Relaxed structures from a DFT study of Co(CH3CH(CH3)NCHCNCH(CH3)CH3)(iPr-dad) adsorbed on Co/Si-terminated CoSi(100)

They can include metastable forms and reference structures, such as a clean host or a free molecule. Learned potentials proposed many of the starting structures, and made any amorphous part.

A slab (C16Co65H31N4Si64), relaxed in rev-vdW-DF2 with the first 64 atoms held:
180
Lattice="12.4992 0 0 0 12.4992 0 0 0 25" pbc="T T F"
Co 0 2.219 6
Co 6.25 2.219 6
Co 3.125 5.344 6
Co 9.374 5.344 6
Co 0 8.469 6
Co 6.25 8.469 6
Co 3.125 11.594 6
Co 9.374 11.594 6
Si 0.983 0 6.055
Si 7.232 0 6.055
Si 4.107 3.125 6.055
Si 10.357 3.125 6.055
Si 0.983 6.25 6.055
Si 7.232 6.25 6.055
Si 4.107 9.374 6.055
Si 10.357 9.374 6.055
Si 4.687 0.58 6.874
Si 10.937 0.58 6.874
Co 2.468 1.562 6.929
Co 8.718 1.562 6.929
Si 1.562 3.704 6.874
Si 7.812 3.704 6.874
Co 5.593 4.687 6.929
Co 11.842 4.687 6.929
Si 4.687 6.829 6.874
Si 10.937 6.829 6.874
Co 2.468 7.812 6.929
Co 8.718 7.812 6.929
Si 1.562 9.954 6.874
Si 7.812 9.954 6.874
Co 5.593 10.937 6.929
Co 11.842 10.937 6.929
Co 4.687 2.468 8.21
Co 10.937 2.468 8.21
Co 1.562 5.593 8.21
Co 7.812 5.593 8.21
Co 4.687 8.718 8.21
Co 10.937 8.718 8.21
Co 1.562 11.842 8.21
Co 7.812 11.842 8.21
Si 0.58 1.562 8.264
Si 6.829 1.562 8.264
Si 3.704 4.687 8.264
Si 9.954 4.687 8.264
Si 0.58 7.812 8.264
Si 6.829 7.812 8.264
Si 3.704 10.937 8.264
Si 9.954 10.937 8.264
Co 5.344 0 9.139
Co 11.594 0 9.139
Si 3.125 0.983 9.084
Si 9.374 0.983 9.084
Co 2.219 3.125 9.139
Co 8.469 3.125 9.139
Si 0 4.107 9.084
Si 6.25 4.107 9.084
Co 5.344 6.25 9.139
Co 11.594 6.25 9.139
Si 3.125 7.232 9.084
Si 9.374 7.232 9.084
Co 2.219 9.374 9.139
Co 8.469 9.374 9.139
Si 0 10.357 9.084
Si 6.25 10.357 9.084
Co 0.009 2.209 10.421
Co 6.274 2.218 10.415
Co 9.408 5.335 10.407
Co 3.134 5.355 10.419
Si 7.255 6.225 10.45
Co 0.009 8.474 10.428
Co 6.266 8.457 10.411
Co 3.122 11.586 10.429
Co 9.377 11.596 10.434
Si 7.237 0.001 10.502
Si 4.117 3.13 10.476
Si 10.361 3.114 10.485
Si 0.983 6.274 10.492
Si 4.109 9.363 10.512
Si 10.354 9.377 10.504
Si 0.971 12.498 10.491
Si 10.935 0.546 11.319
Si 4.678 0.606 11.266
Co 2.47 1.562 11.297
Si 1.555 3.701 11.291
Si 7.841 3.671 11.305
Co 5.606 4.673 11.331
Co 11.864 4.657 11.294
Si 4.693 6.816 11.315
Si 10.953 6.823 11.296
Co 2.494 7.816 11.349
Co 8.767 7.805 11.305
Si 1.574 9.935 11.346
Si 7.805 9.938 11.347
Co 5.585 10.929 11.289
Co 11.84 10.889 11.338
Co 8.711 1.563 11.378
Co 7.834 5.54 12.541
Co 4.746 2.517 12.595
Co 10.984 2.47 12.594
Co 1.596 5.622 12.594
Si 6.849 7.682 12.57
Co 10.98 8.716 12.643
Co 7.836 11.844 12.641
Co 1.563 11.88 12.604
Si 3.717 4.684 12.721
Co 4.829 8.688 12.7
Si 9.985 4.659 12.794
Si 3.689 10.993 12.752
Si 0.597 1.549 12.873
Si 6.879 1.554 12.906
Si 0.633 7.829 12.901
Si 9.922 10.85 12.917
Co 5.254 0.065 13.377
Si 3.171 0.984 13.443
Co 2.207 3.1 13.416
Co 11.599 6.193 13.388
Co 11.562 12.426 13.427
Si 9.458 0.928 13.504
Si 6.331 3.985 13.503
Si 0.086 4.072 13.453
Si 3.205 7.146 13.47
Si 9.477 7.115 13.511
Si 0.101 10.318 13.495
Si 6.187 10.54 13.476
Co 8.492 3.088 13.6
Co 5.312 6.194 13.558
Co 2.357 9.303 13.579
Co 8.273 9.252 13.584
Co 7.51 7.14 14.601
C 5.56 9.216 14.667
N 5.805 4.806 15.057
N 6.954 8.88 15.113
H 3.132 3.384 15.269
N 3.201 9.416 15.334
H 10.573 2.799 15.36
N 8.759 3.808 15.404
H 3.069 5.159 15.592
C 6.938 5.531 15.642
C 4.487 9.302 15.614
H 5.283 2.101 15.756
C 3.447 4.198 15.962
C 8.175 4.834 15.977
H 7.918 11.386 15.993
C 9.934 3.233 16.143
H 9.477 9.379 16.132
H 1.28 9.609 16.071
C 4.955 4.211 16.169
H 11.02 5.123 16.268
H 2.431 11.793 16.322
H 6.201 11.247 16.435
H 8.852 1.376 16.48
H 6.585 6.08 16.535
C 7.331 9.354 16.485
C 2.293 9.634 16.499
C 5.474 2.826 16.564
H 8.865 7.807 16.697
H 4.756 9.278 16.679
C 7.21 10.87 16.66
H 6.552 2.84 16.768
C 8.751 8.899 16.809
H 2.966 3.981 16.929
C 10.789 4.251 16.901
H 8.672 5.267 16.855
C 9.455 2.1 17.048
H 5.126 4.899 17.018
H 2.262 7.526 17.028
C 2.517 11.021 17.102
H 11.742 3.767 17.166
H 6.644 8.851 17.194
H 10.317 1.568 17.479
H 4.951 2.476 17.468
C 2.387 8.501 17.523
H 3.516 11.101 17.561
H 7.452 11.137 17.701
H 10.327 4.598 17.839
H 9.002 9.171 17.846
H 8.84 2.494 17.875
H 1.765 11.225 17.879
H 3.348 8.5 18.061
H 1.588 8.613 18.272

A slab (C16Co65H31N4Si64, net moment 0.9 μB), relaxed in rev-vdW-DF2 with the first 64 atoms held:
180
Lattice="12.4992 0 0 0 12.4992 0 0 0 25" pbc="T T F"
Co 0 2.219 6
Co 6.25 2.219 6
Co 3.125 5.344 6
Co 9.374 5.344 6
Co 0 8.469 6
Co 6.25 8.469 6
Co 3.125 11.594 6
Co 9.374 11.594 6
Si 0.983 0 6.055
Si 7.232 0 6.055
Si 4.107 3.125 6.055
Si 10.357 3.125 6.055
Si 0.983 6.25 6.055
Si 7.232 6.25 6.055
Si 4.107 9.374 6.055
Si 10.357 9.374 6.055
Si 4.687 0.58 6.874
Si 10.937 0.58 6.874
Co 2.468 1.562 6.929
Co 8.718 1.562 6.929
Si 1.562 3.704 6.874
Si 7.812 3.704 6.874
Co 5.593 4.687 6.929
Co 11.842 4.687 6.929
Si 4.687 6.829 6.874
Si 10.937 6.829 6.874
Co 2.468 7.812 6.929
Co 8.718 7.812 6.929
Si 1.562 9.954 6.874
Si 7.812 9.954 6.874
Co 5.593 10.937 6.929
Co 11.842 10.937 6.929
Co 4.687 2.468 8.21
Co 10.937 2.468 8.21
Co 1.562 5.593 8.21
Co 7.812 5.593 8.21
Co 4.687 8.718 8.21
Co 10.937 8.718 8.21
Co 1.562 11.842 8.21
Co 7.812 11.842 8.21
Si 0.58 1.562 8.264
Si 6.829 1.562 8.264
Si 3.704 4.687 8.264
Si 9.954 4.687 8.264
Si 0.58 7.812 8.264
Si 6.829 7.812 8.264
Si 3.704 10.937 8.264
Si 9.954 10.937 8.264
Co 5.344 0 9.139
Co 11.594 0 9.139
Si 3.125 0.983 9.084
Si 9.374 0.983 9.084
Co 2.219 3.125 9.139
Co 8.469 3.125 9.139
Si 0 4.107 9.084
Si 6.25 4.107 9.084
Co 5.344 6.25 9.139
Co 11.594 6.25 9.139
Si 3.125 7.232 9.084
Si 9.374 7.232 9.084
Co 2.219 9.374 9.139
Co 8.469 9.374 9.139
Si 0 10.357 9.084
Si 6.25 10.357 9.084
Co 0.009 2.219 10.425
Co 6.265 2.214 10.422
Co 3.14 5.349 10.432
Co 9.392 5.347 10.427
Co 0.006 8.467 10.41
Co 6.263 8.48 10.434
Co 3.139 11.607 10.417
Co 9.382 11.589 10.422
Si 0.979 0.002 10.492
Si 4.112 3.125 10.479
Si 10.358 3.123 10.496
Si 7.237 6.248 10.494
Si 0.99 6.251 10.496
Si 4.097 9.379 10.526
Si 10.362 9.379 10.493
Si 7.223 12.487 10.503
Si 4.705 0.577 11.308
Si 10.942 0.571 11.299
Co 8.725 1.528 11.308
Co 2.471 1.554 11.285
Si 1.563 3.709 11.301
Si 7.827 3.69 11.302
Co 5.624 4.648 11.3
Co 11.862 4.661 11.311
Si 4.701 6.81 11.303
Si 10.958 6.82 11.299
Co 2.494 7.784 11.331
Co 8.742 7.787 11.322
Si 7.827 9.943 11.298
Si 1.55 9.966 11.26
Co 11.851 10.914 11.322
Co 5.57 10.922 11.393
Co 4.733 2.498 12.592
Co 10.985 2.486 12.616
Co 1.626 5.628 12.62
Co 7.882 5.605 12.61
Co 4.719 8.685 12.634
Co 11.006 8.743 12.606
Co 7.833 11.825 12.616
Co 1.598 11.873 12.605
Si 6.853 1.538 12.842
Si 3.743 4.699 12.823
Si 0.612 7.808 12.792
Si 6.86 7.789 12.829
Si 9.978 10.915 12.844
Si 0.615 1.548 12.872
Si 10.005 4.661 12.862
Si 3.727 10.953 12.937
Co 2.219 9.328 13.34
Si 9.453 0.927 13.446
Si 3.193 0.977 13.406
Co 2.217 3.096 13.4
Co 8.467 3.062 13.409
Co 5.398 6.165 13.385
Co 11.611 6.201 13.407
Co 8.495 9.287 13.412
Co 11.583 12.45 13.399
Si 6.363 4.048 13.461
Si 0.108 4.083 13.474
Si 9.51 7.17 13.453
Si 6.336 10.229 13.53
Co 5.347 0.004 13.551
Si 0.135 10.314 13.609
Si 3.294 7.154 13.656
Co 3.83 9.86 15.032
C 2.145 8.765 15.166
H 8.352 9.052 15.325
N 5.79 10.26 15.283
N 2.88 7.573 15.394
C 5.834 11.727 15.418
H 2.839 4.765 15.544
N 0.026 9.877 15.454
H 11.536 12.339 15.521
H 10.485 10.014 15.609
H 6.795 12.172 15.705
H 2.467 1.528 15.92
C 0.969 9.069 15.925
H 1.532 11.669 16.049
C 4.648 12.249 15.993
H 4.373 5.447 16.146
H 6.139 8.393 16.107
N 3.586 11.451 16.083
C 6.443 9.431 16.338
C 7.963 9.512 16.273
C 11.345 10.273 16.252
H 8.322 10.549 16.345
H 4.639 0.767 16.395
C 3.298 5.333 16.368
C 11.317 11.789 16.465
H 1.538 6.531 16.635
C 2.635 6.693 16.556
C 2.359 11.973 16.711
H 10.316 12.109 16.794
C 2.283 0.996 16.868
H 0.8 8.607 16.903
H 8.412 8.918 17.082
H 1.268 1.266 17.196
H 12.054 12.109 17.214
H 3.196 4.741 17.29
H 11.115 8.443 17.424
H 2.987 1.372 17.628
C 11.204 9.529 17.575
C 5.955 9.806 17.737
C 3.143 7.337 17.848
H 4.242 7.39 17.828
H 4.861 9.777 17.799
H 2.761 8.357 17.986
H 2.18 10.224 18.008
H 6.288 10.821 18.009
H 10.295 9.878 18.082
C 2.19 11.318 18.086
H 12.051 9.728 18.25
H 6.37 9.105 18.476
H 1.254 11.641 18.567
H 2.84 6.736 18.718
H 3.027 11.607 18.741

A slab (C16Co65H31N4Si64), relaxed in rev-vdW-DF2 with the first 64 atoms held:
180
Lattice="12.4992 0 0 0 12.4992 0 0 0 25" pbc="T T F"
Co 0 2.219 6
Co 6.25 2.219 6
Co 3.125 5.344 6
Co 9.374 5.344 6
Co 0 8.469 6
Co 6.25 8.469 6
Co 3.125 11.594 6
Co 9.374 11.594 6
Si 0.983 0 6.055
Si 7.232 0 6.055
Si 4.107 3.125 6.055
Si 10.357 3.125 6.055
Si 0.983 6.25 6.055
Si 7.232 6.25 6.055
Si 4.107 9.374 6.055
Si 10.357 9.374 6.055
Si 4.687 0.58 6.874
Si 10.937 0.58 6.874
Co 2.468 1.562 6.929
Co 8.718 1.562 6.929
Si 1.562 3.704 6.874
Si 7.812 3.704 6.874
Co 5.593 4.687 6.929
Co 11.842 4.687 6.929
Si 4.687 6.829 6.874
Si 10.937 6.829 6.874
Co 2.468 7.812 6.929
Co 8.718 7.812 6.929
Si 1.562 9.954 6.874
Si 7.812 9.954 6.874
Co 5.593 10.937 6.929
Co 11.842 10.937 6.929
Co 4.687 2.468 8.21
Co 10.937 2.468 8.21
Co 1.562 5.593 8.21
Co 7.812 5.593 8.21
Co 4.687 8.718 8.21
Co 10.937 8.718 8.21
Co 1.562 11.842 8.21
Co 7.812 11.842 8.21
Si 0.58 1.562 8.264
Si 6.829 1.562 8.264
Si 3.704 4.687 8.264
Si 9.954 4.687 8.264
Si 0.58 7.812 8.264
Si 6.829 7.812 8.264
Si 3.704 10.937 8.264
Si 9.954 10.937 8.264
Co 5.344 0 9.139
Co 11.594 0 9.139
Si 3.125 0.983 9.084
Si 9.374 0.983 9.084
Co 2.219 3.125 9.139
Co 8.469 3.125 9.139
Si 0 4.107 9.084
Si 6.25 4.107 9.084
Co 5.344 6.25 9.139
Co 11.594 6.25 9.139
Si 3.125 7.232 9.084
Si 9.374 7.232 9.084
Co 2.219 9.374 9.139
Co 8.469 9.374 9.139
Si 0 10.357 9.084
Si 6.25 10.357 9.084
Co 0.018 2.21 10.427
Co 6.273 2.224 10.426
Co 3.144 5.333 10.424
Co 9.389 5.332 10.414
Co 0.008 8.466 10.425
Co 6.256 8.459 10.43
Co 3.139 11.611 10.439
Co 9.389 11.602 10.427
Si 0.984 0.01 10.506
Si 7.242 0 10.499
Si 4.116 3.121 10.493
Si 10.364 3.116 10.481
Si 0.984 6.258 10.475
Si 7.231 6.255 10.476
Si 4.105 9.376 10.493
Si 10.354 9.377 10.496
Si 4.717 0.568 11.295
Si 10.95 0.561 11.306
Si 1.567 3.706 11.298
Si 7.849 3.695 11.287
Co 11.857 4.668 11.278
Si 4.692 6.823 11.313
Si 10.931 6.826 11.291
Co 2.472 7.797 11.293
Co 8.723 7.78 11.305
Si 7.822 9.933 11.303
Si 1.558 9.955 11.304
Co 5.609 10.905 11.316
Co 11.856 10.909 11.314
Co 2.455 1.602 11.38
Co 8.732 1.569 11.361
Co 5.59 4.698 11.352
Co 4.723 2.444 12.612
Co 10.995 2.485 12.605
Co 1.608 5.591 12.589
Co 7.831 5.582 12.563
Co 4.707 8.694 12.614
Co 10.965 8.729 12.612
Co 7.86 11.833 12.615
Co 1.6 11.874 12.63
Si 3.719 4.666 12.777
Si 9.965 4.672 12.798
Si 6.83 7.761 12.837
Si 6.887 1.482 12.857
Si 0.615 1.559 12.866
Si 0.593 7.799 12.854
Si 3.739 10.888 12.851
Si 9.984 10.904 12.878
Si 3.228 0.873 13.426
Si 6.326 3.901 13.378
Si 0.037 4.081 13.397
Co 11.57 6.194 13.393
Si 3.128 7.218 13.439
Co 2.191 9.335 13.412
Co 8.438 9.292 13.42
Co 5.343 12.412 13.423
Co 11.59 12.453 13.411
Si 9.481 0.93 13.482
Si 9.45 7.169 13.471
Si 0.082 10.319 13.481
Si 6.341 10.279 13.46
Co 8.475 3.064 13.552
Co 5.329 6.126 13.621
Co 2.222 3.143 13.711
Co 4.604 4.061 15.005
C 6.361 4.965 15.105
N 8.499 3.809 15.341
N 2.691 3.902 15.416
H 10.543 3.583 15.536
H 0.097 5.383 15.548
N 5.41 5.855 15.534
H 5.564 12.388 15.459
H 4.682 8.53 15.584
C 2.397 2.567 15.728
C 7.632 4.711 15.745
H 2.452 5.922 15.833
H 6.756 2.121 15.959
N 4.708 2.412 16.022
H 9.352 1.401 16.087
H 1.413 2.3 16.133
C 3.544 1.828 16.166
C 9.679 3.559 16.223
H 6.708 7.306 16.233
C 2.122 4.972 16.288
C 0.61 4.998 16.445
C 5.893 0.231 16.469
H 3.433 0.831 16.606
C 5.911 1.755 16.564
H 7.849 5.295 16.639
C 5.733 6.887 16.56
C 4.71 8.015 16.553
H 6.907 12.333 16.625
H 0.21 3.998 16.674
C 9.606 2.161 16.84
H 3.701 7.632 16.773
H 10.01 5.615 16.913
H 5.22 12.26 17.204
H 10.585 1.895 17.269
C 9.899 4.599 17.321
H 0.351 5.662 17.284
H 4.972 8.748 17.332
H 8.858 2.131 17.645
H 3.825 4.622 17.61
C 2.747 4.805 17.68
H 10.822 4.347 17.859
C 6.092 2.202 18.02
H 6.377 5.354 18.019
C 5.888 6.335 17.986
H 6.215 3.292 18.088
H 9.088 4.593 18.066
H 2.285 3.952 18.203
H 2.571 5.709 18.283
H 6.971 1.721 18.47
H 4.916 6.244 18.484
H 5.206 1.92 18.61
H 6.5 7.038 18.572

A slab (C16Co65H31N4Si64), relaxed in rev-vdW-DF2 with the first 64 atoms held:
180
Lattice="12.4992 0 0 0 12.4992 0 0 0 25" pbc="T T F"
Co 0 2.219 6
Co 6.25 2.219 6
Co 3.125 5.344 6
Co 9.374 5.344 6
Co 0 8.469 6
Co 6.25 8.469 6
Co 3.125 11.594 6
Co 9.374 11.594 6
Si 0.983 0 6.055
Si 7.232 0 6.055
Si 4.107 3.125 6.055
Si 10.357 3.125 6.055
Si 0.983 6.25 6.055
Si 7.232 6.25 6.055
Si 4.107 9.374 6.055
Si 10.357 9.374 6.055
Si 4.687 0.58 6.874
Si 10.937 0.58 6.874
Co 2.468 1.562 6.929
Co 8.718 1.562 6.929
Si 1.562 3.704 6.874
Si 7.812 3.704 6.874
Co 5.593 4.687 6.929
Co 11.842 4.687 6.929
Si 4.687 6.829 6.874
Si 10.937 6.829 6.874
Co 2.468 7.812 6.929
Co 8.718 7.812 6.929
Si 1.562 9.954 6.874
Si 7.812 9.954 6.874
Co 5.593 10.937 6.929
Co 11.842 10.937 6.929
Co 4.687 2.468 8.21
Co 10.937 2.468 8.21
Co 1.562 5.593 8.21
Co 7.812 5.593 8.21
Co 4.687 8.718 8.21
Co 10.937 8.718 8.21
Co 1.562 11.842 8.21
Co 7.812 11.842 8.21
Si 0.58 1.562 8.264
Si 6.829 1.562 8.264
Si 3.704 4.687 8.264
Si 9.954 4.687 8.264
Si 0.58 7.812 8.264
Si 6.829 7.812 8.264
Si 3.704 10.937 8.264
Si 9.954 10.937 8.264
Co 5.344 0 9.139
Co 11.594 0 9.139
Si 3.125 0.983 9.084
Si 9.374 0.983 9.084
Co 2.219 3.125 9.139
Co 8.469 3.125 9.139
Si 0 4.107 9.084
Si 6.25 4.107 9.084
Co 5.344 6.25 9.139
Co 11.594 6.25 9.139
Si 3.125 7.232 9.084
Si 9.374 7.232 9.084
Co 2.219 9.374 9.139
Co 8.469 9.374 9.139
Si 0 10.357 9.084
Si 6.25 10.357 9.084
Co 0.01 2.229 10.417
Co 6.258 2.217 10.42
Co 3.129 5.348 10.421
Co 9.388 5.349 10.43
Co 0.013 8.465 10.433
Co 6.262 8.472 10.427
Co 3.144 11.595 10.428
Co 9.38 11.584 10.413
Si 4.096 3.118 10.489
Si 10.36 3.137 10.488
Si 0.978 6.234 10.512
Si 7.233 6.258 10.492
Si 4.106 9.376 10.498
Si 10.364 9.364 10.499
Si 0.983 12.49 10.498
Si 7.235 12.497 10.501
Si 4.693 0.556 11.306
Si 10.926 0.57 11.257
Co 8.723 1.543 11.309
Si 1.563 3.694 11.318
Si 7.811 3.709 11.284
Co 5.601 4.665 11.294
Co 11.863 4.653 11.344
Si 4.693 6.825 11.295
Si 10.959 6.815 11.318
Co 2.482 7.776 11.32
Co 8.739 7.792 11.311
Si 1.571 9.933 11.313
Si 7.822 9.953 11.306
Co 5.621 10.91 11.316
Co 11.874 10.893 11.309
Co 2.473 1.521 11.354
Co 10.939 2.449 12.589
Co 4.714 2.461 12.581
Co 1.595 5.602 12.641
Co 7.86 5.631 12.611
Co 4.74 8.737 12.611
Co 11.001 8.736 12.633
Co 1.616 11.839 12.607
Co 7.889 11.882 12.634
Si 0.582 1.58 12.806
Si 6.844 1.551 12.821
Si 3.731 4.67 12.809
Si 9.987 4.661 12.828
Si 9.991 10.914 12.805
Si 0.612 7.798 12.871
Si 6.867 7.806 12.857
Si 3.735 10.933 12.862
Co 11.652 12.368 13.313
Co 2.254 3.107 13.422
Co 8.428 3.111 13.373
Si 6.326 4.078 13.434
Co 5.339 6.201 13.396
Co 11.595 6.169 13.432
Co 2.248 9.308 13.409
Co 8.471 9.332 13.413
Co 5.342 12.446 13.421
Si 3.225 7.173 13.467
Si 9.472 7.204 13.461
Si 6.36 10.327 13.47
Si 3.2 0.936 13.592
Si 9.442 0.999 13.577
Si 0.126 10.318 13.643
Si 0.156 4.006 13.726
Co 11.868 1.632 14.864
N 2.483 1.857 15.069
C 11.066 12.36 15.112
N 9.946 0.684 15.328
H 12.121 6.219 15.319
H 5.383 2.284 15.444
H 2.381 9.669 15.545
N 12.27 10.35 15.52
N 12.258 3.526 15.574
C 1.182 1.505 15.657
H 3.839 4.286 15.723
H 10.379 4.432 15.671
H 7.516 1.879 15.822
H 0.283 8.383 15.828
H 4.858 0.659 15.961
C 11.502 11.322 15.991
H 7.56 11.923 15.974
C 4.798 1.738 16.194
H 1.287 0.591 16.267
C 3.361 2.234 16.255
C 0.318 2.466 16.295
H 8.884 2.884 16.337
C 11.291 4.419 16.295
C 11.857 5.835 16.336
C 0.386 9.328 16.39
C 3.317 3.736 16.522
C 1.882 9.616 16.538
C 9.18 0.733 16.585
C 8.305 1.982 16.581
H 2.285 4.11 16.57
H 8.913 11.054 16.717
H 11.125 6.529 16.773
C 8.319 11.978 16.77
H 0.295 5.87 16.918
H 2.05 10.586 17.036
H 11.196 11.292 17.043
H 2.894 1.721 17.117
H 2.376 8.819 17.114
H 5.261 1.9 17.181
H 0.012 2.346 17.337
H 9.918 0.8 17.411
H 3.816 3.961 17.48
H 7.822 2.127 17.559
H 11.121 8.995 17.633
C 10.917 3.99 17.712
C 12.203 9.169 17.743
H 7.805 12.009 17.744
H 10.555 2.957 17.768
H 10.106 4.644 18.063
H 0.138 8.303 18.262
H 11.764 4.107 18.407
H 12.355 10.049 18.388

A slab (C16Co65H31N4Si64), relaxed in rev-vdW-DF2 with the first 64 atoms held:
180
Lattice="12.4992 0 0 0 12.4992 0 0 0 25" pbc="T T F"
Co 0 2.219 6
Co 6.25 2.219 6
Co 3.125 5.344 6
Co 9.374 5.344 6
Co 0 8.469 6
Co 6.25 8.469 6
Co 3.125 11.594 6
Co 9.374 11.594 6
Si 0.983 0 6.055
Si 7.232 0 6.055
Si 4.107 3.125 6.055
Si 10.357 3.125 6.055
Si 0.983 6.25 6.055
Si 7.232 6.25 6.055
Si 4.107 9.374 6.055
Si 10.357 9.374 6.055
Si 4.687 0.58 6.874
Si 10.937 0.58 6.874
Co 2.468 1.562 6.929
Co 8.718 1.562 6.929
Si 1.562 3.704 6.874
Si 7.812 3.704 6.874
Co 5.593 4.687 6.929
Co 11.842 4.687 6.929
Si 4.687 6.829 6.874
Si 10.937 6.829 6.874
Co 2.468 7.812 6.929
Co 8.718 7.812 6.929
Si 1.562 9.954 6.874
Si 7.812 9.954 6.874
Co 5.593 10.937 6.929
Co 11.842 10.937 6.929
Co 4.687 2.468 8.21
Co 10.937 2.468 8.21
Co 1.562 5.593 8.21
Co 7.812 5.593 8.21
Co 4.687 8.718 8.21
Co 10.937 8.718 8.21
Co 1.562 11.842 8.21
Co 7.812 11.842 8.21
Si 0.58 1.562 8.264
Si 6.829 1.562 8.264
Si 3.704 4.687 8.264
Si 9.954 4.687 8.264
Si 0.58 7.812 8.264
Si 6.829 7.812 8.264
Si 3.704 10.937 8.264
Si 9.954 10.937 8.264
Co 5.344 0 9.139
Co 11.594 0 9.139
Si 3.125 0.983 9.084
Si 9.374 0.983 9.084
Co 2.219 3.125 9.139
Co 8.469 3.125 9.139
Si 0 4.107 9.084
Si 6.25 4.107 9.084
Co 5.344 6.25 9.139
Co 11.594 6.25 9.139
Si 3.125 7.232 9.084
Si 9.374 7.232 9.084
Co 2.219 9.374 9.139
Co 8.469 9.374 9.139
Si 0 10.357 9.084
Si 6.25 10.357 9.084
Co 0.011 2.216 10.426
Co 6.261 2.232 10.428
Co 3.146 5.348 10.43
Co 9.401 5.341 10.415
Co 0.013 8.461 10.429
Co 6.277 8.46 10.419
Co 3.128 11.598 10.423
Co 9.387 11.579 10.418
Si 0.975 -0.001 10.49
Si 7.233 0.006 10.466
Si 4.111 3.138 10.496
Si 10.362 3.118 10.494
Si 0.998 6.249 10.501
Si 7.251 6.227 10.466
Si 4.108 9.391 10.479
Si 10.359 9.373 10.488
Si 4.687 0.593 11.323
Si 10.931 0.555 11.306
Co 8.726 1.53 11.302
Co 2.469 1.551 11.3
Si 1.574 3.705 11.303
Si 7.83 3.681 11.298
Co 11.876 4.654 11.308
Si 4.699 6.816 11.3
Si 10.956 6.81 11.295
Co 8.741 7.782 11.331
Si 1.569 9.949 11.316
Si 7.831 9.912 11.339
Co 11.846 10.909 11.315
Co 5.573 10.962 11.314
Co 5.593 4.713 11.361
Co 2.49 7.799 11.351
Co 7.832 11.832 12.542
Co 4.713 2.506 12.616
Co 10.973 2.469 12.61
Co 1.656 5.633 12.643
Co 7.875 5.568 12.586
Co 4.691 8.689 12.554
Co 10.964 8.727 12.61
Co 1.586 11.877 12.61
Si 6.831 7.692 12.677
Si 0.597 7.831 12.789
Si 3.7 10.951 12.828
Si 0.595 1.545 12.861
Si 6.839 1.519 12.852
Si 10.002 4.645 12.864
Si 3.769 4.667 12.893
Si 9.931 10.864 12.878
Si 3.161 0.977 13.443
Co 8.459 3.049 13.409
Co 2.202 3.093 13.416
Co 11.618 6.19 13.389
Si 6.236 10.431 13.426
Co 11.548 12.436 13.419
Si 9.437 0.913 13.47
Si 6.357 4.023 13.457
Si 0.102 4.064 13.461
Si 9.509 7.11 13.463
Si 3.209 7.175 13.537
Co 2.202 9.362 13.501
Si 0.075 10.33 13.473
Co 8.459 9.136 13.585
Co 5.273 12.487 13.575
Co 5.377 6.153 13.696
Co 6.162 8.509 14.704
N 3.01 8.13 15.079
C 6.801 10.354 15.223
N 7.83 9.452 15.397
H 0.261 7.176 15.452
N 5.634 12.381 15.492
N 5.346 6.327 15.593
C 4.344 8.55 15.562
H 4.875 1.791 15.694
H 1.466 5.892 15.72
H 5.667 4.302 15.894
H 10.206 10.678 16.014
C 1.068 6.833 16.125
H 10.284 8.236 16.092
H 4.272 9.49 16.125
C 6.323 11.407 16.061
C 5.19 7.548 16.181
H 0.807 9.583 16.158
H 7.827 5.372 16.327
C 2.153 7.884 16.303
H 3.139 0.163 16.435
C 5.158 0.975 16.379
C 5.679 5.209 16.52
H 8.868 7.266 16.561
H 7.161 1.751 16.726
C 8.57 9.42 16.68
H 8.859 11.605 16.708
C 9.437 8.175 16.792
C 1.572 9.189 16.846
C 9.44 10.677 16.805
H 2.341 9.966 16.972
C 3.906 0.529 17.136
H 3.589 4.966 17.074
C 7.072 5.335 17.127
H 0.614 6.627 17.108
H 2.853 7.484 17.059
H 6.589 11.479 17.123
H 5.563 7.69 17.207
C 6.257 1.502 17.304
H 7.812 9.409 17.491
C 4.57 5.059 17.566
H 3.479 1.373 17.7
H 5.903 2.415 17.802
H 7.288 4.463 17.762
H 7.165 6.237 17.752
H 9.837 8.088 17.814
H 1.103 9.008 17.826
H 9.949 10.684 17.781
H 4.146 12.22 17.845
H 6.528 0.788 18.096
H 4.737 4.157 18.172
H 4.538 5.921 18.25
